Relaxed structures: Pm-3m NiAl(110) on Fm-3m HfN(100)

8 cells of NiAl(110) on 9 of HfN(100), with [1-1-1] along [011]; the film is strained by +2.6% and −3.2% in the plane and −0.1% along its normal. The learned potential PET-MAD placed the film on the substrate, for up to three pairs of terminations. DFT then relaxed up to 6 Å on each side of the interface, with the rest of the substrate held and the rest of the film rigid, and the same atoms of each slab alone.

The strained slab of Pm-3m NiAl(110) alone (48 Al and 48 Ni atoms), relaxed in r2SCAN+rVV10:
96
Lattice="-9.5759 0 0 -3.192 -9.5759 0 0 0 24" pbc="T T F"
Al -10.38 -7.531 6.863
Al -5.593 -7.531 6.863
Al -7.189 -5.137 6.863
Al -2.401 -5.137 6.863
Al -8.785 -2.743 6.863
Al -3.997 -2.743 6.863
Al -5.593 -0.349 6.863
Al -0.805 -0.349 6.863
Ni -7.987 -7.531 7.073
Ni -3.199 -7.531 7.073
Ni -9.583 -5.137 7.073
Ni -4.795 -5.137 7.073
Ni -6.391 -2.743 7.073
Ni -1.603 -2.743 7.073
Ni -7.987 -0.349 7.073
Ni -3.199 -0.349 7.073
Al -11.977 -8.728 8.979
Ni -9.583 -8.728 8.982
Al -7.189 -8.728 8.979
Ni -4.795 -8.728 8.982
Ni -11.178 -6.334 8.982
Al -8.785 -6.334 8.979
Ni -6.391 -6.334 8.982
Al -3.997 -6.334 8.979
Al -10.381 -3.94 8.979
Ni -7.987 -3.94 8.982
Al -5.593 -3.94 8.979
Ni -3.199 -3.94 8.982
Ni -9.582 -1.546 8.982
Al -7.189 -1.546 8.979
Ni -4.795 -1.546 8.982
Al -2.401 -1.546 8.979
Al -10.381 -7.531 10.994
Ni -7.987 -7.531 10.976
Al -5.593 -7.531 10.994
Ni -3.199 -7.531 10.976
Ni -9.583 -5.137 10.976
Al -7.189 -5.137 10.994
Ni -4.795 -5.137 10.976
Al -2.401 -5.137 10.994
Al -8.785 -2.743 10.994
Ni -6.391 -2.743 10.976
Al -3.997 -2.743 10.994
Ni -1.603 -2.743 10.976
Ni -7.987 -0.349 10.976
Al -5.593 -0.349 10.994
Ni -3.199 -0.349 10.976
Al -0.805 -0.349 10.994
Al -11.977 -8.728 13.001
Ni -9.582 -8.728 13.009
Al -7.189 -8.728 13.001
Ni -4.794 -8.728 13.009
Ni -11.178 -6.334 13.009
Al -8.785 -6.334 13.001
Ni -6.39 -6.334 13.009
Al -3.997 -6.334 13.001
Al -10.381 -3.94 13.001
Ni -7.986 -3.94 13.009
Al -5.593 -3.94 13.001
Ni -3.198 -3.94 13.009
Ni -9.582 -1.546 13.009
Al -7.189 -1.546 13.001
Ni -4.794 -1.546 13.009
Al -2.401 -1.546 13.001
Al -10.381 -7.53 15.027
Ni -7.986 -7.53 14.976
Al -5.593 -7.53 15.027
Ni -3.198 -7.53 14.976
Ni -9.582 -5.136 14.976
Al -7.189 -5.136 15.027
Ni -4.795 -5.136 14.976
Al -2.401 -5.136 15.027
Al -8.785 -2.742 15.027
Ni -6.39 -2.742 14.976
Al -3.997 -2.742 15.027
Ni -1.602 -2.742 14.976
Ni -7.986 -0.348 14.976
Al -5.593 -0.348 15.027
Ni -3.199 -0.348 14.976
Al -0.805 -0.348 15.027
Ni -9.581 -8.726 16.943
Ni -4.793 -8.726 16.943
Ni -11.177 -6.332 16.943
Ni -6.389 -6.332 16.943
Ni -7.985 -3.938 16.943
Ni -3.198 -3.938 16.943
Ni -9.581 -1.544 16.943
Ni -4.793 -1.544 16.943
Al -11.976 -8.727 17.097
Al -7.188 -8.727 17.097
Al -8.784 -6.333 17.097
Al -3.996 -6.333 17.097
Al -10.38 -3.939 17.097
Al -5.592 -3.939 17.097
Al -7.188 -1.545 17.097
Al -2.4 -1.545 17.097
